Relaxed point defects in La4Sb3 (I-43d)

Each is one defect in a periodic cell, named by the atoms that it adds and removes. Nearby atoms may have rearranged, and its site needn't be the most stable one. Unless it was free, the lattice is the bulk crystal's, which may come from another functional.

One La vacancy (La31Sb24), relaxed in r2SCAN:
55
Lattice="9.7251 9.7251 0 0 -9.7251 9.7251 9.7251 0 -9.7251" pbc="T T T"
La 16.346 7.943 -7.968
Sb 15.812 4.848 -7.274
La 12.818 3.093 -6.632
Sb 9.707 2.522 -5.967
La 10.418 -0.57 -5.794
La 18.78 5.568 -5.543
Sb 7.327 -1.182 -4.877
Sb 12.176 6.087 -4.877
La 15.286 5.561 -4.164
La 13.907 9.055 -4.157
La 13.908 -0.673 -4.127
Sb 14.573 2.451 -3.638
La 7.994 1.772 -3.103
La 17.668 1.758 -3.104
La 11.467 3.129 -3.091
Sb 10.907 -0.015 -2.52
Sb 8.543 -4.877 -2.398
Sb 8.512 4.903 -2.422
La 7.955 -1.77 -1.77
La 11.483 6.621 -1.782
La 11.497 -3.103 -1.731
Sb 4.848 -2.398 -1.182
Sb 14.628 -2.422 -1.213
La 13.869 0.671 -0.655
La 5.598 4.183 -0.673
La 15.293 4.182 -0.67
La 3.931 0.693 -0.57
Sb 12.248 -5.967 -0.018
Sb 7.205 1.182 -0.015
Sb 16.99 1.205 0.021
Sb 12.175 3.635 0.007
La 10.36 0.635 0.635
La 9.156 -5.794 0.693
La 9.07 4.144 0.671
Sb 9.711 -2.52 1.182
Sb 9.746 7.265 1.205
La 3.139 -3.125 1.748
La 12.854 -3.091 1.741
La 6.622 -1.731 1.772
Sb 6.114 -4.863 2.437
Sb 13.36 0.007 2.449
Sb 3.758 -0.018 2.522
La 6.6 -7.977 3.139
La 6.634 1.741 3.129
La 12.842 3.117 3.117
Sb 9.732 2.449 3.635
La 10.396 -0.655 4.144
La 9.052 -4.127 4.183
Sb 2.437 -3.611 4.862
Sb 7.303 -1.213 4.903
La 5.547 -4.178 5.547
Sb 4.862 -7.288 6.114
La 1.748 -6.586 6.6
Sb 10.93 0.021 7.265
La 8.039 -1.686 8.039

One Sb vacancy (La32Sb23), relaxed in r2SCAN:
55
Lattice="9.7251 9.7251 0 0 -9.7251 9.7251 9.7251 0 -9.7251" pbc="T T T"
La 10.337 0.718 -9.076
La 16.328 7.982 -7.989
Sb 15.81 4.866 -7.287
La 12.874 3.077 -6.599
Sb 9.741 2.405 -6.097
La 10.337 -0.718 -5.512
La 18.76 5.549 -5.548
Sb 7.264 -1.215 -4.858
Sb 12.166 6.05 -4.854
La 13.87 -0.695 -4.217
La 15.283 5.536 -4.179
La 13.889 9.052 -4.159
Sb 14.593 2.406 -3.685
La 17.71 1.745 -3.118
La 7.96 1.751 -3.094
La 11.477 3.091 -3.138
Sb 8.509 -4.863 -2.431
Sb 10.934 -0.007 -2.428
Sb 8.509 4.863 -2.431
La 11.461 -3.115 -1.757
La 7.984 -1.745 -1.745
La 11.477 6.634 -1.725
Sb 4.868 -2.406 -1.177
Sb 14.578 -2.44 -1.244
La 13.889 0.673 -0.704
La 5.542 4.156 -0.66
La 15.283 4.189 -0.684
La 4.145 0.695 -0.645
Sb 12.151 -6.117 0.025
Sb 7.278 1.197 0.026
Sb 16.989 1.215 -0.004
Sb 12.166 3.676 -0.009
La 9.034 -5.549 0.686
La 10.417 0.695 0.688
La 9.059 4.2 0.681
Sb 9.755 -2.436 1.216
Sb 9.741 7.32 1.234
La 3.149 -3.077 1.737
La 6.682 -1.782 1.713
La 12.855 -3.135 1.758
Sb 6.085 -4.866 2.424
Sb 13.372 0 2.431
La 6.602 -7.982 3.127
La 6.682 1.782 3.149
La 12.855 3.135 3.104
Sb 9.755 2.436 3.646
La 9.059 -4.2 4.182
La 10.417 -0.695 4.175
Sb 2.426 -3.609 4.837
Sb 7.278 -1.197 4.836
La 5.542 -4.156 5.522
Sb 4.853 -7.285 6.107
La 1.736 -6.61 6.62
Sb 10.934 0.007 7.29
La 7.96 -1.751 7.957
